Relaxed surfaces of La2Ti2O7 (Fd-3m)

Miller indices refer to the conventional cell with roughly a = 10.4 Å. A slab's termination, or an adsorbate's site, needn't be the most stable one. Unless it was free, the lattice is the bulk crystal's, which may come from another functional.

A (211) slab (20 La, 70 O and 20 Ti atoms), relaxed in r2SCAN with the first 58 atoms held:
110
Lattice="7.3733 0 0 0 18.0608 0 0 0 29.2497" pbc="T T F"
O 4.077 4.949 12.077
O 6.983 4.949 12.077
O 4.077 9.464 12.077
O 6.983 9.464 12.077
Ti 0 3.01 12.302
Ti 3.687 3.01 12.302
La 0 12.041 12.302
La 3.687 12.041 12.302
O 0.391 1.071 12.528
O 3.296 1.071 12.528
O 0.391 14.617 12.528
O 3.296 14.617 12.528
O 5.53 2.576 12.916
O 5.53 7.092 12.916
Ti 1.843 0 13.367
La 5.53 0 13.367
O 1.843 6.773 13.367
La 1.843 9.03 13.367
Ti 5.53 9.03 13.367
O 1.843 11.288 13.367
O 5.53 10.969 13.818
O 5.53 15.484 13.818
O 0.391 3.444 14.205
O 3.296 3.444 14.205
O 0.391 16.989 14.205
O 3.296 16.989 14.205
La 0 6.02 14.431
La 3.687 6.02 14.431
Ti 0 15.051 14.431
Ti 3.687 15.051 14.431
O 4.077 8.597 14.656
O 6.983 8.597 14.656
O 4.077 13.112 14.656
O 6.983 13.112 14.656
O 1.843 1.071 15.044
O 1.843 14.617 15.044
O 5.53 0.753 15.495
Ti 1.843 3.01 15.495
La 5.53 3.01 15.495
O 5.53 5.268 15.495
La 1.843 12.041 15.495
Ti 5.53 12.041 15.495
O 1.843 4.949 15.946
O 1.843 9.464 15.946
O 4.077 10.969 16.334
O 6.983 10.969 16.334
O 4.077 15.484 16.334
O 6.983 15.484 16.334
La 0 0 16.559
La 3.687 0 16.559
Ti 0 9.03 16.559
Ti 3.687 9.03 16.559
O 0.391 2.576 16.785
O 3.296 2.576 16.785
O 0.391 7.092 16.785
O 3.296 7.092 16.785
O 5.53 8.597 17.173
O 5.53 13.112 17.173
O 7.033 3.244 8.033
O 1.84 0.937 8.95
O 5.486 1.076 9.031
La 1.663 3.001 9.057
Ti 5.814 2.889 9.29
O 5.626 4.838 9.799
O 0.324 15.607 10.084
O 3.345 15.659 10.099
La 0.092 17.907 10.155
La 3.634 18.056 10.177
O 3.944 2.759 10.435
O 3.757 6.792 10.424
O 7.188 2.529 10.474
O 1.854 13.079 10.948
Ti 5.231 5.976 11.138
Ti 1.852 14.926 11.069
La 1.964 5.809 11.201
O 5.531 12.74 11.198
La 5.498 14.967 11.154
O 5.539 17.326 11.269
O 1.842 3.531 11.771
O 1.831 17.088 11.802
Ti 1.786 5.95 17.44
Ti 5.529 14.931 17.422
La 1.782 15.015 17.548
La 5.558 6.225 17.744
O 1.796 12.781 17.867
O 1.842 17.476 17.945
O 5.498 17.286 18.005
O 5.496 3.639 18.129
O 0.611 9.396 18.291
O 0.391 5.045 18.436
Ti 0.102 3.111 18.508
Ti 3.615 3.203 18.462
O 3.252 5.05 18.451
La 7.258 11.415 18.668
O 4.113 14.819 18.882
O 7.002 14.933 18.872
O 4.096 1.432 19.138
La 3.836 12.344 19.105
O 6.855 1.493 19.17
O 1.837 2.759 19.221
Ti 5.42 0.133 19.573
O 5.406 11.135 19.769
La 1.93 0.302 20.032
Ti 7.239 15.63 20.522
O 4.089 17.325 20.549
O 6.984 17.424 20.486
O 1.775 15.804 20.588
Ti 3.849 15.201 20.681
O 3.327 13.59 21.05
O 5.673 15.112 21.309
